Relaxed surfaces of Hf2Nb3Si4 (P21/c)

Miller indices refer to the conventional cell with roughly a = 6.9 Å, b = 6.9 Å, c = 6.7 Å, beta = 109.3°. A slab's termination, or an adsorbate's site, needn't be the most stable one. Unless it was free, the lattice is the bulk crystal's, which may come from another functional.

A (121) slab (16 Hf, 24 Nb and 32 Si atoms), relaxed in r2SCAN with the first 32 atoms held:
72
Lattice="10.3948 0 0 -0.2105 11.0345 0 0 0 24.9264" pbc="T T F"
Nb 1.975 8.194 10.46
Nb -0.092 5.444 11.007
Si 8.066 6.682 11.02
Hf 1.421 0.651 11.133
Hf 6.6 2.013 11.127
Si 4.427 7.576 11.089
Si 6.965 10.334 11.08
Nb 2.84 5.474 11.368
Si 1.253 3.373 11.647
Hf 9.475 8.935 11.609
Hf 4.259 10.297 11.603
Si 9.11 0.615 11.656
Si 8.009 4.266 11.716
Nb 5.773 5.504 11.729
Nb 3.705 2.755 12.276
Si 0.986 7.041 12.661
Nb 6.512 8.254 12.655
Si 1.644 9.468 12.65
Nb 9.53 2.719 13.035
Si 5.226 1.208 13.595
Nb 7.252 11.004 13.582
Si 1.587 2.101 13.664
Si 4.125 4.86 13.655
Hf 8.765 6.212 13.708
Hf 3.549 7.573 13.702
Nb 0 0 13.943
Hf 6.635 3.461 14.184
Hf 1.419 4.823 14.178
Si 6.059 6.175 14.231
Si 8.597 8.933 14.222
Nb 2.933 0.03 14.304
Si 4.958 9.827 14.291
Si 6.849 6.893 7.518
Si 7.486 9.147 7.515
Nb 2.058 8.281 7.661
Nb 5.115 2.501 8.008
Si 0.664 1.102 8.436
Si 7.533 2.111 8.417
Si 10.083 4.723 8.421
Nb 2.732 10.928 8.584
Hf 4.307 6.215 8.748
Hf 9.431 7.448 8.715
Nb 5.909 0.004 8.818
Si 1.583 6.057 8.863
Si 4.163 8.883 8.933
Si 0.45 9.745 9.023
Hf 7.396 4.769 9.088
Nb 8.56 10.902 9.127
Hf 2.108 3.318 9.173
Nb 6.53 8.217 9.777
Nb 9.573 2.69 10.016
Si 4.724 3.894 10.026
Si 4.054 1.503 10.091
Nb 0.66 8.306 14.999
Si 8.52 1.604 15.249
Si 9.201 3.986 15.179
Nb 3.676 2.779 15.308
Nb 6.465 8.308 15.6
Hf 0.732 2.175 16.134
Nb 4.471 5.519 16.126
Hf 5.918 0.714 16.168
Si 2.24 6.722 16.213
Si 8.854 7.656 16.374
Si 1.057 10.478 16.39
Nb 7.394 5.445 16.462
Hf 3.584 9.073 16.475
Hf 8.751 10.388 16.497
Nb 10.287 5.57 16.716
Si 3.23 0.686 16.897
Si 5.721 3.353 16.901
Si 2.179 4.384 16.868
Nb 8.149 2.977 17.276
